Relaxed structures from a DFT study of the asymmetric 61.9° grain boundary (1 -5 5)/(-7 -1 1) (Σ17) in L12 Al3Lu

They can include metastable forms and reference structures, such as a clean host or a free molecule. Learned potentials proposed many of the starting structures, and made any amorphous part.

A form of the boundary (156 Al and 52 Lu atoms), relaxed in r2SCAN:
208
Lattice="5.883 0 -0.0022 2.9415 21.0066 -0.0174 -2.9455 -5.2408 30.9297" pbc="T T T"
Al 0 0 0
Lu 2.941 0 0
Al 1.471 10.503 0
Al 4.412 10.503 0
Al 4.406 14.613 0.384
Al 7.362 14.614 0.382
Lu 2.94 4.096 0.777
Al 5.882 4.11 0.788
Al 4.411 18.762 1.054
Al 7.355 18.762 1.055
Lu 2.942 8.282 1.276
Al 5.882 8.255 1.285
Al 5.882 12.343 1.69
Lu 2.941 12.36 1.657
Al 1.481 1.815 1.883
Al 4.4 1.815 1.882
Lu 2.941 16.491 2.073
Al 5.883 16.494 2.061
Al 1.467 5.985 2.506
Al 4.414 5.984 2.505
Lu -0.001 -0.448 2.956
Al 2.941 -0.434 3.012
Al 1.475 10.163 3.006
Al 4.406 10.163 3.007
Al 4.407 14.207 3.268
Al 7.357 14.208 3.267
Al 2.94 3.631 3.722
Lu 5.882 3.642 3.686
Al 4.42 18.306 3.966
Al 7.347 18.306 3.968
Al 2.94 7.897 4.15
Lu 5.882 7.921 4.237
Al 2.941 12.051 4.674
Lu 5.883 12.066 4.741
Lu 5.883 16.037 4.812
Al 2.942 16.051 4.84
Al 1.481 1.328 4.86
Al 4.401 1.327 4.86
Al 1.456 5.521 5.383
Al 4.425 5.521 5.383
Al 2.941 19.98 6.001
Al 1.5 9.866 6.061
Al 4.383 9.867 6.063
Lu 5.883 19.91 6.101
Al 1.581 14.138 6.171
Al 4.299 14.136 6.17
Al -0.002 3.228 6.667
Lu 2.941 3.245 6.752
Al 4.351 17.295 6.783
Al 7.414 17.294 6.782
Lu 2.94 7.42 6.957
Al 5.881 7.421 7.048
Al 1.306 0.917 7.59
Al 4.576 0.916 7.592
Lu 2.94 12.121 7.736
Al 5.881 11.993 7.836
Al 1.36 5.235 8.278
Al 4.518 5.236 8.277
Lu 5.881 15.178 8.424
Al 2.939 15.211 8.481
Al 5.88 18.151 9.03
Lu 2.938 18.277 9.021
Al 1.404 7.818 9.289
Al 4.475 7.818 9.289
Lu 2.939 0.014 9.715
Al 1.424 10.493 9.668
Al 4.453 10.493 9.669
Lu -0.003 2.942 9.777
Al -0.003 0.034 9.857
Al 2.938 2.934 10.081
Al 1.479 13.352 10.168
Al 4.396 13.352 10.167
Al 4.4 16.289 10.749
Al 7.359 16.287 10.748
Lu 2.939 5.813 10.758
Al 5.88 5.845 10.751
Al 1.476 -1.841 11.379
Al 4.399 -1.84 11.38
Al 2.938 8.695 11.496
Lu 5.88 8.727 11.554
Al 1.46 1.149 11.926
Al 4.416 1.147 11.926
Lu 2.936 11.578 12.007
Al 5.877 11.587 11.973
Al 1.439 3.931 12.413
Al 4.435 3.931 12.413
Al 2.935 14.456 12.531
Lu 5.878 14.452 12.525
Al 1.474 6.813 13.137
Al 4.401 6.811 13.136
Lu 2.936 17.338 13.117
Al 5.877 17.328 13.141
Al -0.007 -0.773 13.692
Lu 2.935 -0.773 13.69
Al 1.484 9.751 13.786
Al 4.388 9.753 13.786
Lu -0.006 2.108 14.271
Al 2.935 2.094 14.26
Al 1.461 12.624 14.325
Al 4.408 12.624 14.325
Al -0.007 4.976 14.822
Lu 2.935 4.951 14.817
Al 1.458 15.496 14.886
Al 4.41 15.496 14.887
Al 4.404 18.374 15.445
Al 7.346 18.374 15.443
Al 2.934 7.871 15.462
Lu 5.875 7.871 15.46
Al 1.457 0.245 16.038
Al 4.409 0.246 16.038
Lu 2.932 10.791 16.107
Al 5.874 10.765 16.102
Al 1.459 3.118 16.6
Al 4.407 3.118 16.6
Al 2.933 13.648 16.664
Lu 5.874 13.633 16.653
Al 1.48 5.989 17.139
Al 4.384 5.991 17.138
Lu 2.932 16.515 17.234
Al 5.874 16.515 17.232
Al -0.01 -1.587 17.783
Lu 2.932 -1.596 17.807
Al 1.466 8.93 17.788
Al 4.393 8.929 17.788
Lu -0.011 1.29 18.4
Al 2.932 1.286 18.393
Al 1.432 11.811 18.511
Al 4.428 11.81 18.511
Lu 2.931 4.164 18.918
Al -0.01 4.155 18.952
Al 1.452 14.595 18.999
Al 4.407 14.593 18.999
Lu -0.013 7.015 19.37
Al 2.929 7.047 19.429
Al 1.468 17.582 19.544
Al 4.391 17.583 19.546
Al -1.492 -0.546 20.177
Al 1.467 -0.547 20.175
Al -0.013 9.896 20.174
Lu 2.928 9.929 20.166
Al 1.472 2.39 20.757
Al 4.388 2.39 20.756
Al 2.929 12.808 20.843
Lu 5.87 12.8 21.148
Al 5.87 15.707 21.068
Lu 2.928 15.728 21.209
Al 1.414 5.249 21.256
Al 4.443 5.249 21.256
Al 1.392 7.924 21.636
Al 4.463 7.923 21.636
Lu 2.929 -2.535 21.904
Al -0.013 -2.409 21.894
Al 2.928 0.531 22.443
Lu -0.013 0.564 22.501
Al 1.349 10.506 22.647
Al 4.508 10.507 22.647
Al -0.014 3.749 23.089
Lu 2.928 3.621 23.188
Al 1.291 14.826 23.333
Al 4.562 14.825 23.334
Al -0.014 8.321 23.877
Lu 2.927 8.321 23.968
Al -1.547 -1.553 24.143
Al 1.516 -1.553 24.142
Lu 2.927 12.497 24.172
Al 5.869 12.514 24.258
Lu -0.016 -4.168 24.824
Al 1.568 1.606 24.755
Al 4.286 1.604 24.753
Al 1.484 5.875 24.862
Al 4.368 5.876 24.864
Al 5.868 16.769 24.906
Al 1.442 10.22 25.542
Al 4.412 10.221 25.542
Lu -0.016 -0.295 26.113
Al 2.925 -0.309 26.085
Al 1.466 14.414 26.065
Al 4.386 14.414 26.065
Lu -0.016 3.676 26.183
Al 2.926 3.691 26.251
Lu -0.015 7.821 26.688
Al 2.927 7.845 26.774
Al -1.48 -2.564 26.957
Al 1.448 -2.564 26.959
Lu -0.015 12.1 27.239
Al 2.927 12.111 27.203
Al -1.49 1.534 27.657
Al 1.46 1.535 27.656
Al 1.461 5.579 27.917
Al 4.392 5.579 27.918
Al 2.926 16.176 27.912
Lu 5.868 16.19 27.968
Al 1.453 9.758 28.419
Al 4.4 9.757 28.419
Al -0.016 -0.752 28.864
Lu 2.926 -0.749 28.851
Al 1.468 13.927 29.042
Al 4.386 13.927 29.042
Al -0.015 3.399 29.234
Lu 2.926 3.382 29.267
Al -0.015 7.487 29.639
Lu 2.926 7.459 29.648
Al -1.488 -3.02 29.87
Al 1.456 -3.02 29.87
Al -0.015 11.632 30.136
Lu 2.928 11.646 30.148
Al -1.494 1.128 30.543
Al 1.461 1.129 30.541

A form of the boundary (153 Al and 51 Lu atoms), relaxed in r2SCAN:
204
Lattice="5.883 0 -0.0009 2.9415 21.0066 -0.0199 0.0005 10.4378 29.8996" pbc="T T T"
Lu 2.941 2.072 0.217
Al 5.883 2.073 0.23
Al 4.416 12.551 0.328
Al 7.351 12.551 0.328
Lu 2.94 6.19 0.8
Al 5.882 6.182 0.816
Al 4.421 16.672 0.96
Al 7.347 16.673 0.959
Lu 2.942 10.288 1.465
Al 5.883 10.299 1.455
Al 4.411 20.8 1.453
Al 7.356 20.802 1.452
Al 1.472 3.928 1.967
Al 4.409 3.929 1.967
Lu 2.944 14.409 2.094
Al 5.884 14.41 2.128
Al 1.467 8.023 2.587
Al 4.416 8.022 2.587
Lu 2.942 18.541 2.693
Al 5.882 18.519 2.745
Al 2.94 1.664 3.088
Lu 5.882 1.66 3.13
Al 4.418 12.128 3.24
Al 7.351 12.127 3.241
Al 2.941 5.796 3.714
Lu 5.882 5.784 3.763
Al 4.419 16.287 3.89
Al 7.349 16.287 3.889
Al 2.942 9.813 4.401
Lu 5.884 9.828 4.391
Al 4.41 20.384 4.387
Al 7.355 20.386 4.387
Al 1.475 3.521 4.849
Al 4.406 3.521 4.85
Al 2.944 13.976 4.968
Lu 5.885 13.945 5.099
Al 1.458 7.626 5.583
Al 4.427 7.626 5.584
Al 2.942 18.205 5.747
Lu 5.883 18.187 5.843
Lu 5.882 22.297 5.913
Al 2.94 22.328 5.985
Al 1.477 11.584 6.105
Al 4.408 11.584 6.106
Lu 2.942 5.366 6.602
Al 4.234 15.878 6.596
Al 7.534 15.88 6.595
Al 5.883 5.418 6.657
Lu 2.941 9.395 7.427
Al 4.337 20.341 7.361
Al 7.425 20.342 7.363
Al 5.883 9.42 7.504
Lu 2.942 13.288 7.812
Al 5.883 13.026 7.954
Al 4.372 23.132 8.163
Al 7.392 23.131 8.163
Al 1.362 7.223 8.524
Al 4.523 7.22 8.521
Al 1.376 4.629 8.829
Al 4.505 4.628 8.828
Lu 5.883 15.72 8.827
Al 2.942 15.685 9.032
Lu 2.939 18.437 9.038
Al 5.882 18.503 9.205
Al 1.398 11.117 9.312
Al 4.486 11.116 9.314
Al 2.94 21.211 9.828
Lu 5.881 21.271 9.845
Al 1.46 13.75 10.3
Al 4.423 13.748 10.299
Al 5.882 24.058 10.54
Lu 2.941 23.961 10.58
Al 5.883 5.915 10.825
Lu 2.942 6.008 10.804
Lu 5.882 8.888 10.887
Al 4.425 16.727 11.038
Al 7.34 16.728 11.036
Al 2.939 8.914 11.175
Al 4.393 19.453 11.572
Al 7.369 19.454 11.574
Lu 2.941 11.797 11.837
Al 5.882 11.792 11.827
Al 4.43 22.227 12.254
Al 7.333 22.226 12.253
Al 2.941 14.721 12.604
Lu 5.883 14.728 12.613
Al 4.415 25.172 12.725
Al 7.348 25.172 12.725
Al 1.449 7.091 13.031
Al 4.43 7.09 13.032
Al 5.881 17.612 13.341
Lu 2.94 17.624 13.358
Al 1.451 9.907 13.508
Al 4.428 9.907 13.508
Lu 5.881 20.448 13.999
Al 2.939 20.46 13.998
Al 1.472 12.797 14.214
Al 4.407 12.798 14.215
Lu 2.94 23.327 14.539
Al 5.881 23.304 14.588
Al 2.94 26.212 14.935
Lu 5.881 26.212 14.935
Al 1.469 15.708 14.955
Al 4.41 15.708 14.955
Al 2.94 8.112 15.321
Lu 5.881 8.09 15.37
Al 4.413 18.619 15.695
Al 7.348 18.619 15.695
Lu 2.939 10.968 15.911
Al 5.882 10.957 15.911
Al 4.392 21.51 16.402
Al 7.369 21.51 16.401
Al 2.939 13.805 16.569
Lu 5.88 13.793 16.551
Al 4.39 24.326 16.877
Al 7.371 24.326 16.878
Al 1.472 6.244 17.184
Al 4.406 6.244 17.184
Lu 2.938 16.689 17.296
Al 5.88 16.695 17.305
Al 1.487 9.191 17.657
Al 4.391 9.19 17.656
Al 2.938 19.624 18.083
Lu 5.88 19.619 18.072
Al 1.451 11.963 18.336
Al 4.427 11.963 18.337
Al 5.882 22.503 18.735
Al 1.48 14.689 18.873
Al 4.396 14.69 18.871
Lu 2.939 22.529 19.022
Lu 5.879 25.409 19.105
Al 2.938 25.502 19.084
Lu 5.88 7.455 19.329
Al 2.938 7.359 19.369
Al 4.397 17.668 19.61
Al 7.36 17.667 19.609
Lu 2.94 10.145 20.064
Al 5.88 10.206 20.081
Al 4.335 20.301 20.595
Al 7.423 20.3 20.597
Al 2.939 12.913 20.704
Lu 5.881 12.98 20.871
Al 5.878 15.731 20.878
Lu 2.937 15.696 21.082
Al 4.315 26.788 21.082
Al 7.444 26.787 21.08
Al 4.298 24.196 21.388
Al 7.458 24.194 21.385
Al 1.429 8.286 21.746
Al 4.448 8.284 21.746
Al 2.937 18.391 21.955
Lu 5.878 18.129 22.097
Al 2.938 21.997 22.405
Al 1.395 11.075 22.547
Al 4.484 11.076 22.548
Lu 5.879 22.021 22.482
Al 1.287 15.537 23.314
Al 4.587 15.539 23.314
Al 2.937 25.999 23.253
Lu 5.879 26.05 23.308
Al 4.413 19.833 23.803
Al 7.343 19.832 23.804
Al 5.881 9.088 23.925
Lu 2.939 9.119 23.996
Lu 2.938 13.23 24.066
Al 5.879 13.212 24.162
Al 4.394 23.791 24.325
Al 7.362 23.791 24.326
Lu 2.936 17.472 24.81
Al 5.877 17.441 24.941
Al 4.415 27.896 25.06
Al 7.346 27.896 25.06
Al 1.466 11.03 25.522
Al 4.41 11.033 25.522
Lu 2.937 21.588 25.518
Al 5.879 21.604 25.508
Al 1.472 15.129 26.02
Al 4.401 15.13 26.019
Lu 2.938 25.633 26.146
Al 5.879 25.621 26.196
Al 1.469 19.29 26.668
Al 4.402 19.289 26.669
Lu 2.939 29.756 26.779
Al 5.88 29.753 26.821
Al 2.938 12.898 27.164
Lu 5.879 12.875 27.216
Al 4.405 23.394 27.322
Al 7.354 23.393 27.323
Al 2.936 17.007 27.782
Lu 5.877 17.008 27.815
Al 4.411 27.487 27.942
Al 7.349 27.489 27.943
Lu 5.878 21.128 28.445
Al 1.465 10.614 28.458
Al 4.41 10.617 28.457
Al 2.937 21.117 28.454
Al 4.4 14.745 28.949
Al 1.473 14.744 28.95
Al 2.939 25.235 29.093
Lu 5.88 25.226 29.109
Al 1.47 18.865 29.581
Al 4.404 18.866 29.581
Al 2.938 29.344 29.679
Lu 5.879 29.345 29.693

A form of the boundary (153 Al and 51 Lu atoms), relaxed in r2SCAN:
204
Lattice="5.883 0 -0.0009 2.9415 21.0066 -0.0115 0.0009 10.4263 29.9061" pbc="T T T"
Lu 2.941 2.072 0.217
Al 5.883 2.073 0.23
Al 4.416 12.551 0.329
Al 7.351 12.552 0.328
Lu 2.94 6.19 0.8
Al 5.882 6.181 0.816
Al 4.421 16.672 0.96
Al 7.347 16.673 0.959
Lu 2.942 10.288 1.464
Al 5.883 10.299 1.455
Al 4.411 20.8 1.453
Al 7.356 20.803 1.452
Al 1.472 3.927 1.967
Al 4.409 3.929 1.967
Lu 2.944 14.409 2.095
Al 5.884 14.41 2.128
Al 1.467 8.023 2.586
Al 4.416 8.022 2.587
Lu 2.942 18.542 2.693
Al 5.882 18.519 2.746
Al 2.94 1.664 3.089
Lu 5.882 1.661 3.131
Al 4.418 12.128 3.24
Al 7.351 12.127 3.24
Al 2.941 5.795 3.713
Lu 5.882 5.783 3.763
Al 4.419 16.287 3.891
Al 7.349 16.288 3.89
Al 2.942 9.813 4.4
Lu 5.884 9.829 4.39
Al 4.41 20.384 4.387
Al 7.355 20.387 4.388
Al 1.475 3.52 4.85
Al 4.406 3.52 4.85
Al 2.944 13.976 4.968
Lu 5.885 13.945 5.1
Al 1.459 7.625 5.581
Al 4.426 7.625 5.582
Al 2.942 18.205 5.746
Lu 5.883 18.187 5.844
Lu 5.882 22.297 5.914
Al 2.94 22.328 5.985
Al 1.477 11.585 6.103
Al 4.408 11.584 6.104
Lu 2.942 5.367 6.602
Al 4.234 15.878 6.597
Al 7.534 15.88 6.596
Al 5.883 5.42 6.657
Lu 2.941 9.396 7.423
Al 4.337 20.341 7.362
Al 7.425 20.342 7.363
Al 5.883 9.419 7.5
Lu 2.942 13.287 7.812
Al 5.883 13.024 7.955
Al 4.373 23.135 8.162
Al 7.391 23.133 8.162
Al 1.362 7.224 8.525
Al 4.523 7.222 8.522
Al 1.376 4.631 8.83
Al 4.506 4.63 8.828
Lu 5.883 15.719 8.828
Al 2.942 15.684 9.033
Lu 2.939 18.436 9.037
Al 5.882 18.503 9.206
Al 1.398 11.115 9.313
Al 4.485 11.114 9.315
Al 2.94 21.211 9.828
Lu 5.881 21.272 9.845
Al 1.461 13.748 10.301
Al 4.423 13.747 10.3
Al 5.882 24.06 10.541
Lu 2.941 23.962 10.58
Al 5.883 5.914 10.828
Lu 2.942 6.009 10.807
Lu 5.882 8.887 10.889
Al 4.425 16.727 11.038
Al 7.34 16.727 11.037
Al 2.939 8.914 11.178
Al 4.393 19.453 11.572
Al 7.369 19.454 11.573
Lu 2.941 11.797 11.84
Al 5.882 11.793 11.83
Al 4.429 22.227 12.254
Al 7.334 22.226 12.252
Al 2.941 14.721 12.605
Lu 5.883 14.728 12.614
Al 4.415 25.173 12.726
Al 7.348 25.173 12.726
Al 1.449 7.091 13.035
Al 4.43 7.09 13.035
Al 5.881 17.612 13.341
Lu 2.94 17.624 13.359
Al 1.451 9.907 13.511
Al 4.428 9.907 13.511
Lu 5.882 20.448 13.998
Al 2.939 20.46 13.998
Al 1.472 12.797 14.216
Al 4.407 12.798 14.217
Lu 2.94 23.327 14.539
Al 5.881 23.305 14.587
Lu 5.881 26.212 14.944
Al 8.823 26.212 14.943
Al 4.41 15.709 14.956
Al 7.352 15.709 14.955
Al 2.94 8.113 15.324
Lu 5.881 8.09 15.373
Al 4.414 18.619 15.695
Al 7.348 18.62 15.695
Lu 2.939 10.969 15.913
Al 5.882 10.957 15.914
Al 4.392 21.51 16.401
Al 7.369 21.51 16.4
Al 2.939 13.805 16.571
Lu 5.88 13.794 16.553
Al 4.39 24.327 16.876
Al 7.371 24.327 16.877
Al 1.472 6.245 17.185
Al 4.406 6.245 17.185
Lu 2.938 16.69 17.298
Al 5.88 16.696 17.306
Al 1.487 9.191 17.659
Al 4.391 9.19 17.658
Al 2.938 19.625 18.081
Lu 5.88 19.62 18.072
Al 1.451 11.963 18.338
Al 4.427 11.964 18.34
Al 5.882 22.504 18.733
Al 1.48 14.69 18.875
Al 4.396 14.691 18.873
Lu 2.939 22.53 19.023
Lu 5.879 25.409 19.105
Al 2.938 25.503 19.083
Lu 5.88 7.455 19.331
Al 2.938 7.358 19.371
Al 4.397 17.67 19.612
Al 7.36 17.669 19.611
Lu 2.94 10.145 20.066
Al 5.88 10.206 20.084
Al 4.336 20.303 20.596
Al 7.422 20.302 20.598
Al 2.939 12.914 20.706
Lu 5.881 12.981 20.874
Al 5.878 15.733 20.879
Lu 2.937 15.698 21.084
Al 4.315 26.787 21.083
Al 7.445 26.786 21.082
Al 4.298 24.195 21.389
Al 7.458 24.193 21.386
Al 1.429 8.284 21.749
Al 4.448 8.282 21.749
Al 2.937 18.393 21.957
Lu 5.879 18.131 22.099
Al 2.938 21.998 22.412
Al 1.395 11.075 22.549
Lu 5.879 22.022 22.489
Al 4.484 11.076 22.55
Al 1.287 15.537 23.316
Al 4.587 15.539 23.315
Al 2.937 25.997 23.255
Lu 5.879 26.051 23.31
Al 4.413 19.833 23.808
Al 7.343 19.832 23.809
Al 5.881 9.089 23.926
Lu 2.939 9.12 23.998
Lu 2.938 13.23 24.068
Al 5.879 13.212 24.165
Al 4.394 23.792 24.329
Al 7.362 23.792 24.331
Lu 2.936 17.472 24.812
Al 5.877 17.441 24.943
Al 4.415 27.897 25.061
Al 7.346 27.897 25.061
Al 1.466 11.031 25.524
Al 4.41 11.033 25.524
Lu 2.937 21.589 25.522
Al 5.879 21.604 25.512
Al 1.472 15.13 26.022
Al 4.401 15.13 26.021
Lu 2.939 25.635 26.149
Al 5.88 25.622 26.198
Al 1.469 19.29 26.671
Al 4.402 19.289 26.672
Lu 2.939 29.757 26.781
Al 5.88 29.753 26.823
Al 2.938 12.899 27.166
Lu 5.879 12.876 27.219
Al 4.405 23.395 27.324
Al 7.354 23.394 27.325
Al 2.937 17.007 27.784
Lu 5.877 17.008 27.817
Al 4.411 27.488 27.945
Al 7.349 27.49 27.945
Lu 5.879 21.129 28.447
Al 1.465 10.615 28.46
Al 4.41 10.617 28.459
Al 2.937 21.118 28.457
Al 1.473 14.744 28.952
Al 4.4 14.745 28.952
Al 2.939 25.236 29.096
Lu 5.88 25.227 29.112
Al 1.47 18.866 29.584
Al 4.404 18.866 29.583
Al 2.938 29.344 29.682
Lu 5.879 29.346 29.695

A form of the boundary (153 Al and 51 Lu atoms), relaxed in r2SCAN:
204
Lattice="5.883 0 -0.0004 2.9415 21.0066 0.0006 -0.002 10.4084 29.9087" pbc="T T T"
Lu 2.941 2.072 0.216
Al 5.882 2.073 0.229
Al 4.416 12.55 0.329
Al 7.351 12.551 0.328
Lu 2.94 6.19 0.799
Al 5.882 6.182 0.816
Al 4.421 16.672 0.96
Al 7.347 16.673 0.96
Lu 2.942 10.288 1.465
Al 5.883 10.3 1.456
Al 4.411 20.8 1.453
Al 7.355 20.803 1.452
Al 1.471 3.928 1.966
Al 4.409 3.93 1.966
Lu 2.944 14.409 2.094
Al 5.884 14.408 2.128
Al 1.467 8.024 2.587
Al 4.415 8.023 2.588
Lu 2.942 18.541 2.694
Al 5.882 18.519 2.746
Al 2.94 1.664 3.088
Lu 5.882 1.66 3.13
Al 4.418 12.128 3.24
Al 7.352 12.127 3.241
Al 2.941 5.796 3.713
Lu 5.882 5.783 3.763
Al 4.419 16.287 3.891
Al 7.349 16.287 3.89
Al 2.942 9.814 4.401
Lu 5.883 9.829 4.392
Al 4.41 20.384 4.387
Al 7.355 20.387 4.387
Al 1.475 3.52 4.849
Al 4.405 3.52 4.849
Al 2.944 13.976 4.968
Lu 5.884 13.945 5.099
Al 1.458 7.625 5.583
Al 4.427 7.626 5.584
Al 2.941 18.205 5.747
Lu 5.883 18.187 5.844
Lu 5.882 22.296 5.912
Al 2.94 22.328 5.984
Al 1.476 11.584 6.107
Al 4.409 11.584 6.108
Lu 2.941 5.367 6.601
Al 4.234 15.878 6.598
Al 7.534 15.88 6.597
Al 5.883 5.417 6.655
Lu 2.941 9.394 7.428
Al 4.336 20.341 7.361
Al 7.425 20.342 7.363
Al 5.883 9.419 7.506
Lu 2.942 13.288 7.812
Al 5.883 13.03 7.954
Al 4.372 23.131 8.162
Al 7.392 23.129 8.162
Al 1.362 7.221 8.523
Al 4.523 7.218 8.52
Al 1.377 4.628 8.828
Al 4.505 4.627 8.826
Lu 5.883 15.722 8.828
Al 2.942 15.685 9.033
Lu 2.939 18.436 9.037
Al 5.882 18.503 9.208
Al 1.398 11.119 9.309
Al 4.485 11.118 9.311
Al 2.94 21.21 9.827
Lu 5.881 21.271 9.845
Al 1.46 13.75 10.3
Al 4.423 13.749 10.299
Al 5.882 24.058 10.54
Lu 2.941 23.961 10.579
Al 5.883 5.915 10.822
Lu 2.942 6.008 10.803
Lu 5.881 8.889 10.882
Al 4.424 16.726 11.039
Al 7.341 16.727 11.037
Al 2.939 8.911 11.184
Al 4.393 19.453 11.572
Al 7.369 19.454 11.573
Lu 2.941 11.796 11.835
Al 5.882 11.791 11.826
Al 4.429 22.227 12.253
Al 7.334 22.226 12.251
Al 2.941 14.721 12.605
Lu 5.883 14.727 12.613
Al 4.415 25.173 12.724
Al 7.348 25.173 12.724
Al 1.45 7.091 13.031
Al 4.43 7.091 13.032
Al 5.881 17.612 13.34
Lu 2.94 17.624 13.359
Al 1.451 9.906 13.509
Al 4.428 9.906 13.509
Lu 5.881 20.448 13.997
Al 2.939 20.461 13.997
Al 1.473 12.796 14.213
Al 4.407 12.796 14.213
Lu 2.94 23.327 14.537
Al 5.881 23.304 14.586
Lu 2.94 5.205 14.954
Al 5.881 5.205 14.954
Al 4.41 15.708 14.954
Al 7.352 15.708 14.954
Al 2.94 8.112 15.323
Lu 5.881 8.089 15.371
Al 4.414 18.62 15.695
Al 7.348 18.62 15.695
Lu 2.939 10.968 15.911
Al 5.882 10.955 15.911
Al 4.392 21.51 16.4
Al 7.369 21.51 16.399
Lu 5.88 13.792 16.549
Al 2.939 13.804 16.568
Al 4.39 24.325 16.876
Al 7.371 24.325 16.877
Al 1.472 6.243 17.185
Al 4.406 6.243 17.184
Lu 2.938 16.689 17.295
Al 5.88 16.695 17.304
Al 1.487 9.19 17.657
Al 4.392 9.189 17.656
Al 2.938 19.625 18.083
Lu 5.88 19.62 18.073
Al 1.451 11.962 18.335
Al 4.428 11.963 18.337
Al 5.882 22.505 18.724
Al 1.48 14.689 18.871
Al 4.397 14.69 18.869
Lu 2.939 22.527 19.026
Lu 5.879 25.408 19.106
Al 2.938 25.501 19.087
Lu 5.88 7.455 19.33
Al 2.938 7.358 19.368
Al 4.397 17.667 19.609
Al 7.36 17.666 19.609
Lu 2.94 10.145 20.063
Al 5.88 10.207 20.081
Al 4.335 20.298 20.597
Al 7.422 20.297 20.599
Al 2.939 12.913 20.7
Lu 5.881 12.98 20.871
Al 5.878 15.731 20.876
Lu 2.937 15.694 21.08
Al 4.316 26.789 21.082
Al 7.444 26.788 21.081
Al 4.298 24.198 21.389
Al 7.458 24.195 21.385
Al 1.429 8.287 21.746
Al 4.449 8.285 21.746
Al 2.937 18.386 21.955
Lu 5.879 18.128 22.096
Al 2.938 21.997 22.402
Al 1.395 11.074 22.546
Al 4.484 11.075 22.547
Lu 5.879 22.022 22.48
Al 1.287 15.536 23.312
Al 4.586 15.538 23.311
Al 2.937 25.999 23.253
Lu 5.879 26.049 23.308
Al 4.412 19.832 23.8
Al 7.345 19.832 23.801
Al 5.881 9.089 23.924
Lu 2.939 9.12 23.996
Lu 2.938 13.229 24.064
Al 5.879 13.211 24.162
Al 4.394 23.79 24.325
Al 7.362 23.791 24.326
Lu 2.936 17.471 24.809
Al 5.877 17.44 24.94
Al 4.415 27.896 25.059
Al 7.346 27.896 25.059
Al 1.466 11.029 25.521
Al 4.41 11.032 25.522
Lu 2.937 21.587 25.517
Al 5.879 21.602 25.507
Al 1.472 15.129 26.018
Al 4.401 15.129 26.017
Lu 2.939 25.633 26.146
Al 5.88 25.62 26.196
Al 1.469 19.289 26.667
Al 4.403 19.288 26.668
Lu 2.939 29.756 26.778
Al 5.88 29.752 26.821
Al 2.938 12.897 27.163
Lu 5.878 12.875 27.214
Al 4.405 23.393 27.321
Al 7.354 23.393 27.321
Al 2.936 17.008 27.78
Lu 5.877 17.007 27.814
Al 4.411 27.487 27.942
Al 7.349 27.488 27.942
Lu 5.878 21.128 28.444
Al 1.465 10.613 28.457
Al 4.41 10.616 28.456
Al 2.937 21.116 28.453
Al 1.473 14.743 28.949
Al 4.4 14.744 28.948
Al 2.939 25.234 29.092
Lu 5.88 25.226 29.109
Al 1.47 18.865 29.58
Al 4.404 18.866 29.58
Al 2.938 29.343 29.679
Lu 5.879 29.344 29.692
